Relaxed point defects in Hf4Sc18Zn41 (P1)

Each is one defect in a periodic cell, named by the atoms that it adds and removes. Nearby atoms may have rearranged, and its site needn't be the most stable one. Unless it was free, the lattice is the bulk crystal's, which may come from another functional.

One Hf vacancy (Hf3Sc18Zn41, net moment 0.8 μB), relaxed in r2SCAN:
62
Lattice="0.0012 0.002 -9.5728 5.71 -9.8892 0.0013 -5.7121 -9.8904 0.0028" pbc="T T T"
Zn -1.627 -4.703 -9.378
Zn 0.815 -4.236 -9.389
Zn 2.457 -12.706 -9.304
Zn -4.117 -11.748 -9.343
Zn 3.31 -10.365 -9.349
Zn -0.816 -8.945 -9.336
Zn 1.647 -8.483 -9.349
Zn -2.444 -7.063 -9.331
Zn 2.447 -6.126 -9.342
Zn 0.812 -17.434 -9.228
Zn -0.815 -15.551 -9.202
Zn -0.002 -13.181 -9.231
Zn -1.66 -11.295 -9.219
Sc 1.676 -15.072 -7.659
Sc -2.503 -13.665 -7.666
Sc 0.841 -10.793 -7.668
Sc -3.307 -9.418 -7.672
Sc 4.088 -8.062 -7.676
Sc 0.001 -6.586 -7.682
Sc -0.793 -2.326 -7.704
Zn 0.81 -17.426 -6.164
Zn -0.007 -13.184 -6.158
Zn -4.088 -11.766 -6.153
Zn 3.273 -10.366 -6.151
Zn -0.821 -15.541 -6.06
Zn 2.45 -12.717 -6.052
Zn -1.627 -11.298 -6.06
Zn -0.82 -8.938 -6.088
Zn 2.445 -6.133 -6.088
Zn -1.618 -4.709 -6.084
Zn 1.622 -8.471 -5.956
Zn -2.442 -7.063 -5.958
Zn 0.814 -4.246 -5.947
Zn -0.001 -0.002 -5.882
Sc 1.632 -15.063 -4.486
Sc -2.46 -13.646 -4.482
Sc 0.832 -10.833 -4.481
Sc -3.252 -9.42 -4.483
Sc 4.061 -8.007 -4.483
Hf 0 -6.586 -4.459
Sc -0.82 -2.375 -4.464
Zn -0.004 -0.011 -3.071
Zn -0.827 -15.543 -2.963
Zn -2.443 -7.054 -2.954
Zn 2.457 -12.718 -2.875
Zn -1.637 -11.294 -2.946
Zn 1.628 -8.48 -2.941
Zn 0.815 -4.24 -2.913
Zn 0.815 -17.431 -2.837
Zn 0.002 -13.187 -2.845
Zn -0.824 -8.942 -2.808
Zn 2.444 -6.13 -2.799
Zn -1.624 -4.704 -2.762
Zn -4.088 -11.77 -2.737
Zn 3.271 -10.356 -2.731
Sc 1.609 -15.085 -1.295
Sc -2.424 -13.665 -1.296
Sc 0.787 -10.838 -1.298
Sc -3.321 -9.412 -1.286
Sc 4.136 -8.026 -1.288
Hf -0.002 -6.598 -1.317
Hf -0.799 -2.322 -1.296
